Relaxed structures from a DFT study of an adlayer of NbCp on Si-terminated NbSi2(10-12)

They can include metastable forms and reference structures, such as a clean host or a free molecule. Learned potentials proposed many of the starting structures, and made any amorphous part.

A slab (C20H20Nb31Si60), relaxed in rev-vdW-DF2 with the first 45 atoms held:
131
Lattice="14.3393 0 0 -4.658 10.7008 0 0 0 27.5" pbc="T T F"
Si 10.837 1.617 6
Si 6.56 2.243 6.037
Si -0.275 5.184 6
Si 9.787 5.81 6.037
Si 2.952 8.751 6
Si -1.325 9.377 6.037
Si 13.782 0.504 6.487
Si 2.67 4.071 6.487
Si 5.897 7.638 6.487
Nb 8.364 0.541 6.881
Si 4.105 1.081 6.863
Nb 11.592 4.108 6.881
Si 7.332 4.648 6.863
Nb 0.479 7.674 6.881
Si 10.559 8.215 6.863
Nb 0.284 2.986 7.313
Nb 3.511 6.553 7.313
Nb 6.738 10.12 7.313
Nb 1.702 0.082 7.744
Nb 4.929 3.648 7.744
Nb 8.156 7.215 7.744
Si 9.119 3.031 7.763
Si -1.993 6.598 7.763
Si 1.234 10.165 7.763
Si 12.238 1.901 8.138
Si 1.126 5.468 8.138
Si 4.353 9.035 8.138
Si 6.803 2.023 8.588
Si 2.526 2.649 8.626
Si 10.03 5.59 8.588
Si 5.753 6.216 8.626
Si -1.082 9.157 8.588
Si 8.981 9.783 8.626
Si 9.748 0.911 9.076
Si -1.364 4.478 9.076
Si 1.863 8.045 9.076
Nb 4.331 0.947 9.47
Si 0.071 1.487 9.451
Nb 7.558 4.514 9.47
Si 3.298 5.054 9.451
Nb 10.785 8.081 9.47
Si 6.525 8.621 9.451
Nb 10.589 3.393 9.901
Nb -0.523 6.96 9.901
Nb 2.704 10.526 9.901
Nb 0.892 4.045 10.323
Si 8.298 6.998 10.321
Nb 4.102 7.603 10.295
Si -2.789 10.556 10.304
Nb 11.99 0.499 10.357
Si 5.118 3.442 10.366
Si 11.428 5.868 10.699
Si 0.327 9.422 10.731
Si 8.236 2.3 10.759
Si 2.828 2.435 11.068
Si 12.843 3.042 11.139
Si 1.731 6.591 11.242
Si 9.197 9.569 11.165
Si 4.934 10.219 11.222
Si 5.975 6.032 11.311
Si 5.732 1.35 11.677
Si 8.919 4.927 11.732
Si -2.218 8.462 11.728
Nb 0.41 1.413 12.03
Si -0.773 5.481 12.007
Nb 6.758 8.532 11.962
Si 2.477 8.992 12.041
Nb 3.55 4.873 12.083
Si 10.453 1.853 12.224
Nb 3.332 0.166 12.419
Nb 9.8 7.346 12.414
Nb 6.633 3.808 12.46
Nb 7.966 0.843 12.933
Nb 11.203 4.454 12.852
Si 4.321 7.389 12.913
Nb 0.042 7.998 12.872
Si 12.469 0.335 13.042
Si 1.038 3.983 13.013
Si 7.462 6.352 13.348
Si -3.939 9.795 13.256
Si 2.747 2.47 13.443
Si 13.05 2.786 13.531
Si 9.006 3.253 13.612
Si -2.321 6.869 13.67
Si 5.109 9.688 13.674
Si 1.77 6.323 13.776
Si 0.864 10.332 13.889
Nb 5.116 2.178 14.164
Nb 8.046 8.82 14.423
Nb -0.631 5.21 14.619
Nb 2.772 8.727 14.621
H 4.627 5.046 15.373
H 7.166 4.205 15.497
C 4.952 4.069 15.725
C 6.295 3.612 15.754
H -3.601 9.554 16
C 6.298 2.273 16.247
C 4.118 3.021 16.216
C 9.705 9.271 16.192
H 13.324 0.556 16.317
H 12.287 2.877 16.275
H 9.813 7.035 16.282
H 5.228 7.933 16.294
H 7.184 1.66 16.392
H 0.648 2.986 16.434
H 3.041 3.074 16.36
C 9.226 7.944 16.366
C 8.616 10.172 16.375
C 4.95 1.912 16.546
C -1.454 3.767 16.452
C -0.033 3.829 16.54
H 3.141 6.284 16.528
C 4.204 8.241 16.481
H 11.318 5.342 16.65
C 3.088 7.367 16.586
C -1.97 5.07 16.653
C 7.834 8.021 16.675
C 7.462 9.399 16.685
C 3.737 9.578 16.68
H 4.343 10.481 16.669
C 0.329 5.174 16.838
C 1.928 8.164 16.822
C -0.869 5.945 16.901
H 7.193 7.173 16.905
H 0.912 7.81 16.935
C 2.336 9.523 16.891
H 6.48 9.8 16.915
H 4.599 0.969 16.957
H 1.334 5.523 17.038
H -0.955 7.004 17.129
H 1.683 10.366 17.084

A slab (C25H25Nb32Si60), relaxed in rev-vdW-DF2 with the first 45 atoms held:
142
Lattice="14.3393 0 0 -4.658 10.7008 0 0 0 27.5" pbc="T T F"
Si 10.837 1.617 6
Si 6.56 2.243 6.037
Si -0.275 5.184 6
Si 9.787 5.81 6.037
Si 2.952 8.751 6
Si -1.325 9.377 6.037
Si 13.782 0.504 6.487
Si 2.67 4.071 6.487
Si 5.897 7.638 6.487
Nb 8.364 0.541 6.881
Si 4.105 1.081 6.863
Nb 11.592 4.108 6.881
Si 7.332 4.648 6.863
Nb 0.479 7.674 6.881
Si 10.559 8.215 6.863
Nb 0.284 2.986 7.313
Nb 3.511 6.553 7.313
Nb 6.738 10.12 7.313
Nb 1.702 0.082 7.744
Nb 4.929 3.648 7.744
Nb 8.156 7.215 7.744
Si 9.119 3.031 7.763
Si -1.993 6.598 7.763
Si 1.234 10.165 7.763
Si 12.238 1.901 8.138
Si 1.126 5.468 8.138
Si 4.353 9.035 8.138
Si 6.803 2.023 8.588
Si 2.526 2.649 8.626
Si 10.03 5.59 8.588
Si 5.753 6.216 8.626
Si -1.082 9.157 8.588
Si 8.981 9.783 8.626
Si 9.748 0.911 9.076
Si -1.364 4.478 9.076
Si 1.863 8.045 9.076
Nb 4.331 0.947 9.47
Si 0.071 1.487 9.451
Nb 7.558 4.514 9.47
Si 3.298 5.054 9.451
Nb 10.785 8.081 9.47
Si 6.525 8.621 9.451
Nb 10.589 3.393 9.901
Nb -0.523 6.96 9.901
Nb 2.704 10.526 9.901
Si 5.109 3.435 10.343
Nb 0.881 4.037 10.315
Si 8.297 7.003 10.325
Nb 4.102 7.609 10.313
Si -2.804 10.553 10.312
Nb 11.997 0.462 10.357
Si 11.44 5.873 10.707
Si 0.328 9.429 10.736
Si 8.214 2.298 10.755
Si 2.819 2.432 11.052
Si 12.842 3.025 11.187
Si 1.732 6.598 11.204
Si 9.22 9.566 11.18
Si 4.931 10.184 11.241
Si 5.965 6.051 11.27
Si 5.697 1.355 11.699
Si 8.951 4.919 11.665
Si -2.213 8.461 11.755
Nb 0.397 1.402 12.035
Si 10.395 1.82 12.023
Nb 3.563 4.88 12.049
Si -0.778 5.448 12.002
Nb 6.796 8.541 11.994
Si 2.48 9.004 12.038
Nb 3.321 0.167 12.425
Nb 6.611 3.824 12.428
Nb 9.8 7.338 12.43
Nb 11.185 4.394 12.834
Nb 7.966 0.844 12.947
Nb 0.068 7.986 12.866
Si 1.06 3.967 12.974
Si 4.255 7.399 12.972
Si 12.445 0.242 13.177
Si 7.433 6.281 13.293
Si -3.969 9.825 13.308
Si 2.777 2.488 13.407
Si 8.838 3.299 13.604
Si 12.981 2.768 13.651
Si 1.872 6.332 13.669
Si -2.275 6.771 13.659
Si 5.181 9.878 13.736
Si 0.853 10.38 13.868
Nb 5.11 2.242 14.208
Nb 8.201 8.48 14.477
Nb 10.604 1.766 14.621
Nb -0.46 5.212 14.621
Nb 2.755 8.804 14.622
H 5.277 5.202 15.24
C 5.203 4.203 15.662
H 2.998 3.904 15.822
H 9.656 6.017 15.799
H 7.328 3.639 15.942
H 8.053 1.061 15.985
C 6.285 3.371 16.044
C 3.997 3.502 15.954
H -3.305 8.323 15.951
H 13.046 2.55 16.07
C 9.261 6.976 16.126
H 3.013 6.174 16.155
H 0.583 7.467 16.159
C 9.983 8.192 16.199
C 9.06 1.278 16.32
C -0.91 3.542 16.271
H 5.4 9.971 16.265
C 10.132 0.335 16.428
H 1.267 3.119 16.353
C 2.813 7.215 16.389
C 1.542 7.876 16.436
C 4.34 2.232 16.506
C 0.46 3.836 16.468
H 11.588 4.83 16.527
C 7.917 7.239 16.526
C 5.758 2.154 16.56
C -1.674 4.716 16.574
H 7.122 6.501 16.619
C 9.101 9.217 16.644
H 3.642 1.459 16.82
C 9.555 2.538 16.753
C 3.799 8.162 16.761
H 9.383 10.254 16.811
C 11.281 1.027 16.892
H 9 3.465 16.856
C 0.553 5.167 16.934
H 4.863 7.955 16.857
C 7.823 8.626 16.852
C 1.749 9.204 16.865
H 6.33 1.327 16.967
C -0.756 5.719 16.986
H 0.967 9.943 17.02
H 12.25 0.596 17.114
C 10.902 2.368 17.13
C 3.131 9.378 17.087
H 1.455 5.646 17.28
H -1.024 6.717 17.324
H 6.947 9.121 17.257
H 3.585 10.256 17.519
H 11.516 3.117 17.601

A slab (C25H25Nb32Si60), relaxed in rev-vdW-DF2 with the first 45 atoms held:
142
Lattice="14.3393 0 0 -4.658 10.7008 0 0 0 27.5" pbc="T T F"
Si 10.837 1.617 6
Si 6.56 2.243 6.037
Si -0.275 5.184 6
Si 9.787 5.81 6.037
Si 2.952 8.751 6
Si -1.325 9.377 6.037
Si 13.782 0.504 6.487
Si 2.67 4.071 6.487
Si 5.897 7.638 6.487
Nb 8.364 0.541 6.881
Si 4.105 1.081 6.863
Nb 11.592 4.108 6.881
Si 7.332 4.648 6.863
Nb 0.479 7.674 6.881
Si 10.559 8.215 6.863
Nb 0.284 2.986 7.313
Nb 3.511 6.553 7.313
Nb 6.738 10.12 7.313
Nb 1.702 0.082 7.744
Nb 4.929 3.648 7.744
Nb 8.156 7.215 7.744
Si 9.119 3.031 7.763
Si -1.993 6.598 7.763
Si 1.234 10.165 7.763
Si 12.238 1.901 8.138
Si 1.126 5.468 8.138
Si 4.353 9.035 8.138
Si 6.803 2.023 8.588
Si 2.526 2.649 8.626
Si 10.03 5.59 8.588
Si 5.753 6.216 8.626
Si -1.082 9.157 8.588
Si 8.981 9.783 8.626
Si 9.748 0.911 9.076
Si -1.364 4.478 9.076
Si 1.863 8.045 9.076
Nb 4.331 0.947 9.47
Si 0.071 1.487 9.451
Nb 7.558 4.514 9.47
Si 3.298 5.054 9.451
Nb 10.785 8.081 9.47
Si 6.525 8.621 9.451
Nb 10.589 3.393 9.901
Nb -0.523 6.96 9.901
Nb 2.704 10.526 9.901
Nb 11.996 0.47 10.346
Si 5.11 3.431 10.346
Nb 0.884 4.039 10.327
Si 8.299 7.006 10.321
Nb 4.102 7.608 10.302
Si -2.799 10.557 10.314
Si 11.438 5.871 10.707
Si 0.332 9.415 10.745
Si 8.216 2.298 10.752
Si 2.823 2.434 11.073
Si 12.843 3.027 11.216
Si 1.739 6.593 11.196
Si 9.215 9.572 11.17
Si 4.935 10.189 11.229
Si 5.978 6.053 11.268
Si 5.705 1.343 11.671
Si 8.937 4.929 11.671
Si -2.207 8.451 11.741
Nb 0.404 1.405 12.036
Si 10.402 1.815 12.026
Si -0.791 5.443 12.009
Nb 6.795 8.55 11.991
Nb 3.57 4.876 12.062
Si 2.496 8.992 12.062
Nb 3.327 0.157 12.428
Nb 6.603 3.827 12.434
Nb 9.788 7.348 12.425
Nb 11.163 4.384 12.833
Nb 7.955 0.838 12.934
Si 4.379 7.453 12.922
Nb 0.058 7.957 12.878
Si 1.061 4.004 13
Si 12.461 0.281 13.152
Si 7.418 6.314 13.327
Si -3.935 9.819 13.273
Si 2.745 2.466 13.448
Si 8.814 3.261 13.574
Si 1.91 6.358 13.65
Si -2.331 6.775 13.645
Si 13.016 2.81 13.716
Si 5.235 9.956 13.723
Si 0.897 10.272 13.908
Nb 5.121 2.134 14.162
Nb 8.209 8.564 14.48
Nb 10.633 1.84 14.617
Nb -0.494 5.301 14.617
Nb 2.934 8.737 14.652
H 6.815 4.369 15.533
H 4.182 4.749 15.626
C 6.087 3.617 15.822
C 4.687 3.823 15.892
H 10.116 6.466 15.878
H -3.319 9.004 15.948
H 11.207 4.457 16.003
H 2.137 5.045 16.029
H 5.361 7.31 15.982
H 0.783 7.441 16.074
H 7.323 1.794 16.191
C 6.347 2.262 16.188
C 9.537 7.341 16.154
C 10.01 8.681 16.191
H 5.308 9.998 16.186
C 4.076 2.608 16.324
C 10.958 3.452 16.32
C 1.115 5.232 16.339
C 4.514 7.912 16.308
C 0.421 6.483 16.405
C 4.479 9.334 16.386
C 5.102 1.64 16.51
H 3.014 2.45 16.5
H 12.949 2.405 16.508
H 8.744 3.584 16.547
C 11.87 2.372 16.555
C 9.649 2.985 16.585
C 8.174 7.349 16.57
C 8.948 9.523 16.622
H 7.54 6.475 16.707
H 9.009 10.602 16.747
C 0.22 4.224 16.772
C 3.266 7.428 16.764
H 4.958 0.618 16.851
C 11.105 1.242 16.942
H 0.465 3.169 16.867
C -0.88 6.239 16.908
H 3.023 6.391 16.931
C 7.814 8.697 16.859
C 3.192 9.718 16.857
H 7.466 0.013 17.032
C 9.739 1.628 16.966
H -1.646 6.989 17.093
C 2.449 8.543 17.1
C -0.988 4.859 17.169
H 6.848 9.004 17.244
H 11.506 0.288 17.255
H 8.925 1.013 17.314
H 1.461 8.516 17.545
H -1.822 4.382 17.659

A slab (C25H25Nb32Si60), relaxed in rev-vdW-DF2 with the first 45 atoms held:
142
Lattice="14.3393 0 0 -4.658 10.7008 0 0 0 27.5" pbc="T T F"
Si 10.837 1.617 6
Si 6.56 2.243 6.037
Si -0.275 5.184 6
Si 9.787 5.81 6.037
Si 2.952 8.751 6
Si -1.325 9.377 6.037
Si 13.782 0.504 6.487
Si 2.67 4.071 6.487
Si 5.897 7.638 6.487
Nb 8.364 0.541 6.881
Si 4.105 1.081 6.863
Nb 11.592 4.108 6.881
Si 7.332 4.648 6.863
Nb 0.479 7.674 6.881
Si 10.559 8.215 6.863
Nb 0.284 2.986 7.313
Nb 3.511 6.553 7.313
Nb 6.738 10.12 7.313
Nb 1.702 0.082 7.744
Nb 4.929 3.648 7.744
Nb 8.156 7.215 7.744
Si 9.119 3.031 7.763
Si -1.993 6.598 7.763
Si 1.234 10.165 7.763
Si 12.238 1.901 8.138
Si 1.126 5.468 8.138
Si 4.353 9.035 8.138
Si 6.803 2.023 8.588
Si 2.526 2.649 8.626
Si 10.03 5.59 8.588
Si 5.753 6.216 8.626
Si -1.082 9.157 8.588
Si 8.981 9.783 8.626
Si 9.748 0.911 9.076
Si -1.364 4.478 9.076
Si 1.863 8.045 9.076
Nb 4.331 0.947 9.47
Si 0.071 1.487 9.451
Nb 7.558 4.514 9.47
Si 3.298 5.054 9.451
Nb 10.785 8.081 9.47
Si 6.525 8.621 9.451
Nb 10.589 3.393 9.901
Nb -0.523 6.96 9.901
Nb 2.704 10.526 9.901
Si 5.109 3.435 10.343
Nb 0.881 4.037 10.312
Si 8.298 7.004 10.326
Nb 4.102 7.609 10.314
Si -2.804 10.551 10.311
Nb 11.997 0.463 10.357
Si 11.439 5.872 10.708
Si 0.327 9.428 10.735
Si 8.214 2.299 10.755
Si 2.819 2.432 11.05
Si 12.842 3.025 11.186
Si 1.732 6.598 11.203
Si 9.219 9.565 11.178
Si 4.931 10.185 11.244
Si 5.966 6.052 11.27
Si 5.698 1.355 11.698
Si 8.952 4.921 11.666
Si -2.213 8.46 11.758
Nb 0.397 1.402 12.034
Si 10.396 1.821 12.026
Nb 3.564 4.879 12.049
Si -0.779 5.45 12.002
Nb 6.795 8.542 11.993
Si 2.479 9.006 12.037
Nb 3.321 0.167 12.424
Nb 6.61 3.825 12.428
Nb 9.8 7.34 12.432
Nb 11.184 4.394 12.836
Nb 7.966 0.844 12.947
Nb 0.069 7.986 12.867
Si 1.06 3.966 12.965
Si 4.251 7.403 12.973
Si 12.445 0.246 13.176
Si 7.436 6.284 13.296
Si -3.967 9.824 13.303
Si 2.774 2.487 13.404
Si 12.982 2.77 13.65
Si 8.834 3.302 13.604
Si 1.875 6.33 13.667
Si -2.272 6.769 13.668
Si 5.188 9.884 13.746
Si 0.852 10.38 13.866
Nb 5.106 2.241 14.206
Nb 8.19 8.495 14.476
Nb 10.604 1.779 14.625
Nb -0.446 5.204 14.62
Nb 2.76 8.817 14.622
H 5.353 5.184 15.258
C 5.239 4.186 15.673
H 3.023 3.959 15.798
H 9.672 6.06 15.823
C 4.006 3.524 15.944
H 8.039 1.139 15.998
H 7.339 3.546 15.978
H -3.314 8.38 15.953
H 13.044 2.546 16.073
C 6.287 3.315 16.065
C 9.266 7.018 16.139
H 0.646 7.399 16.145
H 1.288 3.046 16.246
H 3.132 6.215 16.166
C 9.975 8.242 16.2
C 9.05 1.343 16.331
C -0.879 3.525 16.27
H 5.356 10.021 16.291
C 0.506 3.782 16.41
C 2.88 7.244 16.403
C 1.582 7.848 16.435
C 10.104 0.383 16.452
C 4.299 2.241 16.495
C 7.919 7.271 16.536
C 5.712 2.114 16.567
C -1.598 4.716 16.614
H 11.668 4.864 16.608
H 7.132 6.527 16.636
C 9.082 9.263 16.633
C 9.569 2.6 16.748
H 3.571 1.489 16.792
H 9.034 3.54 16.837
C 3.819 8.237 16.775
C 7.81 8.66 16.847
H 9.353 10.305 16.787
C 11.265 1.058 16.91
C 0.654 5.105 16.882
H 4.888 8.073 16.883
C 1.724 9.188 16.852
H 6.251 1.265 16.972
C -0.638 5.689 16.997
H 0.907 9.891 16.992
H 12.225 0.612 17.142
C 10.91 2.408 17.13
C 3.096 9.427 17.081
H 1.584 5.559 17.189
H 6.929 9.152 17.244
H -0.867 6.688 17.359
H 3.51 10.329 17.505
H 11.537 3.149 17.597

A slab (C25H25Nb32Si60), relaxed in rev-vdW-DF2 with the first 45 atoms held:
142
Lattice="14.3393 0 0 -4.658 10.7008 0 0 0 27.5" pbc="T T F"
Si 10.837 1.617 6
Si 6.56 2.243 6.037
Si -0.275 5.184 6
Si 9.787 5.81 6.037
Si 2.952 8.751 6
Si -1.325 9.377 6.037
Si 13.782 0.504 6.487
Si 2.67 4.071 6.487
Si 5.897 7.638 6.487
Nb 8.364 0.541 6.881
Si 4.105 1.081 6.863
Nb 11.592 4.108 6.881
Si 7.332 4.648 6.863
Nb 0.479 7.674 6.881
Si 10.559 8.215 6.863
Nb 0.284 2.986 7.313
Nb 3.511 6.553 7.313
Nb 6.738 10.12 7.313
Nb 1.702 0.082 7.744
Nb 4.929 3.648 7.744
Nb 8.156 7.215 7.744
Si 9.119 3.031 7.763
Si -1.993 6.598 7.763
Si 1.234 10.165 7.763
Si 12.238 1.901 8.138
Si 1.126 5.468 8.138
Si 4.353 9.035 8.138
Si 6.803 2.023 8.588
Si 2.526 2.649 8.626
Si 10.03 5.59 8.588
Si 5.753 6.216 8.626
Si -1.082 9.157 8.588
Si 8.981 9.783 8.626
Si 9.748 0.911 9.076
Si -1.364 4.478 9.076
Si 1.863 8.045 9.076
Nb 4.331 0.947 9.47
Si 0.071 1.487 9.451
Nb 7.558 4.514 9.47
Si 3.298 5.054 9.451
Nb 10.785 8.081 9.47
Si 6.525 8.621 9.451
Nb 10.589 3.393 9.901
Nb -0.523 6.96 9.901
Nb 2.704 10.526 9.901
Nb 11.996 0.47 10.346
Si 5.11 3.431 10.346
Nb 0.885 4.039 10.327
Si 8.299 7.006 10.321
Nb 4.103 7.608 10.301
Si -2.798 10.557 10.313
Si 11.438 5.871 10.706
Si 0.333 9.415 10.745
Si 8.216 2.298 10.752
Si 2.823 2.434 11.073
Si 12.843 3.026 11.216
Si 1.74 6.592 11.196
Si 9.215 9.572 11.17
Si 4.935 10.189 11.228
Si 5.98 6.053 11.269
Si 5.706 1.343 11.67
Si 8.936 4.928 11.672
Si -2.205 8.451 11.74
Nb 0.406 1.405 12.036
Si 10.403 1.815 12.025
Si -0.79 5.441 12.008
Nb 6.796 8.549 11.992
Nb 3.571 4.875 12.062
Si 2.498 8.991 12.063
Nb 3.328 0.157 12.428
Nb 6.604 3.826 12.435
Nb 9.789 7.348 12.423
Nb 11.164 4.383 12.833
Nb 7.956 0.839 12.933
Si 4.384 7.453 12.92
Nb 0.059 7.954 12.876
Si 1.062 4.004 13.003
Si 12.462 0.282 13.152
Si 7.418 6.314 13.33
Si -3.93 9.819 13.271
Si 2.75 2.467 13.448
Si 8.814 3.261 13.576
Si 1.913 6.357 13.649
Si -2.332 6.776 13.64
Si 13.018 2.813 13.717
Si 5.237 9.96 13.72
Si 0.902 10.264 13.908
Nb 5.126 2.123 14.162
Nb 8.219 8.566 14.478
Nb 10.636 1.841 14.616
Nb -0.495 5.309 14.616
Nb 2.945 8.732 14.653
H 6.805 4.351 15.553
H 4.169 4.708 15.657
C 6.084 3.591 15.837
C 4.682 3.785 15.912
H 10.129 6.469 15.874
H 5.391 7.308 15.945
H -3.303 9.007 15.936
H 11.19 4.463 15.999
H 2.124 5.054 16.043
C 9.552 7.345 16.15
H 0.785 7.461 16.063
H 7.334 1.77 16.181
C 6.356 2.233 16.186
C 10.026 8.685 16.182
H 5.326 9.993 16.18
C 4.082 2.56 16.332
C 10.951 3.456 16.318
C 1.104 5.251 16.349
C 4.544 7.902 16.287
C 0.416 6.506 16.399
C 4.501 9.323 16.38
C 5.116 1.599 16.505
H 3.022 2.391 16.508
H 12.952 2.43 16.503
H 8.736 3.567 16.549
C 11.873 2.385 16.552
C 9.647 2.977 16.585
C 8.19 7.355 16.57
C 8.966 9.529 16.615
H 7.556 6.483 16.711
H 9.029 10.608 16.737
H 4.981 0.572 16.835
C 0.201 4.253 16.785
C 3.303 7.406 16.75
C 11.119 1.248 16.939
H 0.443 3.198 16.894
C -0.89 6.274 16.894
H 3.067 6.366 16.909
C 7.832 8.704 16.857
C 3.217 9.695 16.868
C 9.751 1.621 16.966
H -1.653 7.029 17.067
C 2.484 8.513 17.108
H 2.831 10.687 17.059
C -1.007 4.896 17.165
H 6.867 9.013 17.245
H 11.53 0.297 17.25
H 8.943 0.998 17.313
H 1.502 8.475 17.565
H -1.848 4.427 17.652

A slab (C30H30Nb33Si60), relaxed in rev-vdW-DF2 with the first 45 atoms held:
153
Lattice="14.3393 0 0 -4.658 10.7008 0 0 0 27.5" pbc="T T F"
Si 10.837 1.617 6
Si 6.56 2.243 6.037
Si -0.275 5.184 6
Si 9.787 5.81 6.037
Si 2.952 8.751 6
Si -1.325 9.377 6.037
Si 13.782 0.504 6.487
Si 2.67 4.071 6.487
Si 5.897 7.638 6.487
Nb 8.364 0.541 6.881
Si 4.105 1.081 6.863
Nb 11.592 4.108 6.881
Si 7.332 4.648 6.863
Nb 0.479 7.674 6.881
Si 10.559 8.215 6.863
Nb 0.284 2.986 7.313
Nb 3.511 6.553 7.313
Nb 6.738 10.12 7.313
Nb 1.702 0.082 7.744
Nb 4.929 3.648 7.744
Nb 8.156 7.215 7.744
Si 9.119 3.031 7.763
Si -1.993 6.598 7.763
Si 1.234 10.165 7.763
Si 12.238 1.901 8.138
Si 1.126 5.468 8.138
Si 4.353 9.035 8.138
Si 6.803 2.023 8.588
Si 2.526 2.649 8.626
Si 10.03 5.59 8.588
Si 5.753 6.216 8.626
Si -1.082 9.157 8.588
Si 8.981 9.783 8.626
Si 9.748 0.911 9.076
Si -1.364 4.478 9.076
Si 1.863 8.045 9.076
Nb 4.331 0.947 9.47
Si 0.071 1.487 9.451
Nb 7.558 4.514 9.47
Si 3.298 5.054 9.451
Nb 10.785 8.081 9.47
Si 6.525 8.621 9.451
Nb 10.589 3.393 9.901
Nb -0.523 6.96 9.901
Nb 2.704 10.526 9.901
Nb 11.996 0.475 10.337
Nb 0.874 4.056 10.341
Si 8.293 6.998 10.306
Nb 4.102 7.613 10.315
Si -2.818 10.582 10.324
Si 5.11 3.433 10.353
Si 11.432 5.867 10.717
Si 0.348 9.431 10.722
Si 8.219 2.289 10.759
Si 2.809 2.437 11.027
Si 5.927 6.003 11.235
Si 1.726 6.61 11.212
Si 9.227 9.584 11.176
Si 12.848 3.037 11.265
Si 4.921 10.18 11.26
Si 5.724 1.349 11.709
Si 8.992 4.892 11.675
Si -2.19 8.495 11.667
Nb 6.76 8.529 11.945
Nb 3.543 4.887 12.049
Si -0.78 5.469 12.004
Nb 0.37 1.383 12.092
Si 10.414 1.809 12.082
Si 2.494 8.989 12.061
Nb 3.36 0.188 12.397
Nb 6.643 3.804 12.436
Nb 9.776 7.342 12.381
Nb 11.231 4.411 12.897
Nb 0.042 8.017 12.85
Si 12.27 0.202 13.001
Nb 8 0.821 12.967
Si 4.291 7.38 12.968
Si 0.989 4.025 13.064
Si 7.479 6.327 13.132
Si 2.779 2.546 13.345
Si -4.043 9.751 13.385
Si 8.901 3.286 13.623
Si -2.365 6.949 13.562
Si 1.815 6.367 13.694
Si 0.888 10.391 13.844
Si 13.103 2.817 13.879
Si 5.184 9.757 13.85
Nb 5.098 2.252 14.204
Nb -0.669 5.454 14.638
Nb 7.85 8.655 14.574
Nb 10.66 1.693 14.728
Nb 2.726 8.726 14.658
Nb 13.735 0.571 15.095
H 2.489 0.831 15.136
H 4.667 5.201 15.162
H 6.461 6.01 15.462
C 4.873 4.235 15.619
H 7.094 4.139 15.714
H 9.168 5.985 15.724
H 10.918 4.84 15.787
C 1.68 0.832 15.86
H 8.052 0.785 15.888
H 1.013 2.969 15.931
C 6.139 3.669 15.906
C 7.078 6.788 15.884
C 3.878 3.306 16.031
H 2.814 3.5 16.016
C 8.495 6.764 16.07
C 11.895 5.109 16.177
H 1.668 6.255 16.24
H 0.149 8.535 16.181
C 8.973 1.175 16.308
C 0.938 1.954 16.308
H 12.886 3.13 16.406
H -2.589 7.326 16.444
C 2.004 7.268 16.42
C 1.199 8.451 16.435
H -3.022 9.393 16.425
C 5.929 2.387 16.485
C -1.394 4.202 16.503
C -2.01 6.413 16.535
C 6.58 7.982 16.462
H 5.535 8.245 16.496
H 5.578 10.047 16.5
C 10.121 0.405 16.631
C 4.528 2.159 16.566
C 9.265 2.529 16.637
H 8.591 3.375 16.581
C -3.431 10.389 16.561
C 3.312 7.619 16.826
C 8.851 7.936 16.766
H 6.702 1.747 16.884
C 2.019 9.52 16.884
H 4.04 1.285 16.989
C -0.313 4.945 17.048
H 4.125 6.911 16.967
C 7.673 8.703 17.014
C 11.121 1.274 17.131
C -0.717 6.302 17.091
H 9.853 8.186 17.087
C 3.311 9.005 17.136
H 1.68 10.535 17.055
C 10.57 2.583 17.161
C 0.046 1.501 17.322
C 0.223 0.102 17.47
H 0.61 4.543 17.459
H 12.06 0.967 17.569
H 11.031 3.459 17.592
H -0.165 7.105 17.555
H 4.118 9.557 17.594
H 7.583 9.588 17.629
H -0.594 2.125 17.936
H 9.411 10.179 18.207
